Relaxed structures: P63/mmc Mg(10-10) on Pm-3m LaZn(110)

6 cells of Mg(10-10) on 5 of LaZn(110), with [0001] along [1-10]; the film is strained by +0.9% and −0.9% in the plane and +0.2% along its normal. The learned potential PET-MAD placed the film on the substrate, for up to three pairs of terminations. DFT then relaxed up to 6 Å on each side of the interface, with the rest of the substrate held and the rest of the film rigid, and the same atoms of each slab alone.

The interface (La25Mg60Zn25), relaxed in r2SCAN+rVV10:
110
Lattice="0 5.2841 0 -18.682 0 0 0 0 38.4" pbc="T T F"
La -14.947 5.269 6.867
La -11.21 5.269 6.867
La -7.474 5.269 6.867
La -3.737 5.269 6.867
La -0.001 5.269 6.867
Zn -16.81 2.626 6.999
Zn -13.073 2.626 6.999
Zn -9.337 2.626 6.999
Zn -5.6 2.626 6.999
Zn -1.864 2.626 6.999
Zn -16.809 0.005 9.376
Zn -13.072 0.005 9.376
Zn -9.336 0.005 9.376
Zn -5.6 0.005 9.376
Zn -1.863 0.005 9.376
La -14.944 2.642 9.55
La -11.207 2.642 9.55
La -7.471 2.642 9.55
La -3.735 2.642 9.55
La 0.002 2.642 9.55
La -14.946 0 12.102
La -11.209 0 12.102
La -7.473 0 12.102
La -3.736 0 12.102
La 0 0 12.102
Zn -16.814 2.642 12.102
Zn -13.077 2.642 12.102
Zn -9.341 2.642 12.102
Zn -5.605 2.642 12.102
Zn -1.868 2.642 12.102
La -7.503 2.513 14.623
La -3.697 2.518 14.629
La -18.628 2.544 14.667
La -11.264 2.54 14.664
La -14.949 2.552 14.678
Zn -16.814 5.149 14.798
Zn -13.075 5.146 14.804
Zn -9.345 5.117 14.856
Zn -5.603 5.1 14.876
Zn -1.868 5.121 14.855
Zn -5.606 2.966 17.004
Zn -9.393 2.949 17.082
Zn -1.806 2.944 17.103
Zn -16.765 2.921 17.231
Zn -13.136 2.923 17.224
La -18.68 0.27 17.419
La -14.947 0.262 17.367
La -11.208 0.273 17.429
La -7.468 0.284 17.488
La -3.748 0.283 17.488
Mg -14.98 2.929 19.624
Mg -18.136 2.938 19.679
Mg -11.833 2.94 19.692
Mg -8.74 2.959 19.721
Mg -5.644 2.965 19.704
Mg -2.551 2.956 19.723
Mg -16.581 0.293 20.587
Mg -13.378 0.295 20.597
Mg -10.224 0.309 20.738
Mg -1.062 0.306 20.718
Mg -7.159 0.321 20.849
Mg -4.137 0.319 20.844
Mg -16.535 2.954 22.512
Mg -13.435 2.955 22.516
Mg -10.322 2.959 22.549
Mg -0.964 2.958 22.544
Mg -7.203 2.964 22.561
Mg -4.084 2.963 22.562
Mg -14.985 0.315 23.439
Mg -18.089 0.317 23.467
Mg -11.881 0.318 23.474
Mg -8.765 0.321 23.538
Mg -2.52 0.32 23.531
Mg -5.643 0.323 23.567
Mg -18.098 2.963 25.344
Mg -14.984 2.963 25.344
Mg -11.87 2.963 25.344
Mg -8.757 2.963 25.344
Mg -5.643 2.963 25.344
Mg -2.529 2.963 25.344
Mg -16.541 0.321 26.253
Mg -13.427 0.321 26.253
Mg -10.314 0.321 26.253
Mg -7.2 0.321 26.253
Mg -4.086 0.321 26.253
Mg -0.973 0.321 26.253
Mg -16.543 2.963 28.105
Mg -13.429 2.963 28.105
Mg -10.316 2.963 28.105
Mg -7.202 2.963 28.105
Mg -4.088 2.963 28.105
Mg -0.975 2.963 28.105
Mg -18.101 0.32 28.963
Mg -14.987 0.32 28.963
Mg -11.873 0.32 28.963
Mg -8.76 0.32 28.963
Mg -5.646 0.32 28.963
Mg -2.532 0.32 28.963
Mg -18.102 2.96 30.891
Mg -14.988 2.96 30.891
Mg -11.875 2.96 30.891
Mg -8.761 2.96 30.891
Mg -5.647 2.96 30.891
Mg -2.534 2.96 30.891
Mg -16.545 0.318 31.656
Mg -13.431 0.318 31.656
Mg -10.317 0.318 31.656
Mg -7.204 0.318 31.656
Mg -4.09 0.318 31.656
Mg -0.976 0.318 31.656

The strained slab of P63/mmc Mg(10-10) alone (Mg60), relaxed in r2SCAN+rVV10:
60
Lattice="0 5.2841 0 -18.682 0 0 0 0 25.6" pbc="T T F"
Mg -18.097 2.983 6.946
Mg -14.984 2.983 6.947
Mg -11.871 2.983 6.946
Mg -8.757 2.983 6.946
Mg -5.643 2.983 6.945
Mg -2.529 2.984 6.946
Mg -16.54 0.339 7.706
Mg -13.429 0.339 7.706
Mg -10.317 0.339 7.706
Mg -7.201 0.339 7.709
Mg -4.084 0.34 7.708
Mg -0.969 0.34 7.706
Mg -16.541 2.978 9.638
Mg -13.426 2.979 9.638
Mg -10.311 2.979 9.637
Mg -7.199 2.98 9.637
Mg -4.086 2.978 9.636
Mg -0.973 2.977 9.637
Mg -18.096 0.336 10.492
Mg -14.983 0.337 10.492
Mg -11.87 0.337 10.492
Mg -8.756 0.338 10.492
Mg -5.642 0.337 10.493
Mg -2.528 0.336 10.493
Mg -18.096 2.979 12.344
Mg -14.983 2.979 12.344
Mg -11.869 2.979 12.344
Mg -8.755 2.979 12.344
Mg -5.642 2.979 12.344
Mg -2.528 2.979 12.344
Mg -16.539 0.337 13.253
Mg -13.426 0.337 13.253
Mg -10.312 0.337 13.253
Mg -7.199 0.337 13.253
Mg -4.085 0.337 13.253
Mg -0.971 0.337 13.253
Mg -16.541 2.98 15.105
Mg -13.428 2.98 15.105
Mg -10.314 2.98 15.105
Mg -7.2 2.98 15.105
Mg -4.087 2.98 15.105
Mg -0.973 2.98 15.105
Mg -18.099 0.337 15.963
Mg -14.986 0.337 15.963
Mg -11.872 0.337 15.963
Mg -8.758 0.337 15.963
Mg -5.644 0.337 15.963
Mg -2.531 0.337 15.963
Mg -18.101 2.977 17.89
Mg -14.987 2.977 17.89
Mg -11.873 2.977 17.89
Mg -8.759 2.977 17.89
Mg -5.646 2.977 17.89
Mg -2.532 2.977 17.89
Mg -16.543 0.335 18.655
Mg -13.43 0.335 18.655
Mg -10.316 0.335 18.655
Mg -7.202 0.335 18.655
Mg -4.089 0.335 18.655
Mg -0.975 0.335 18.655
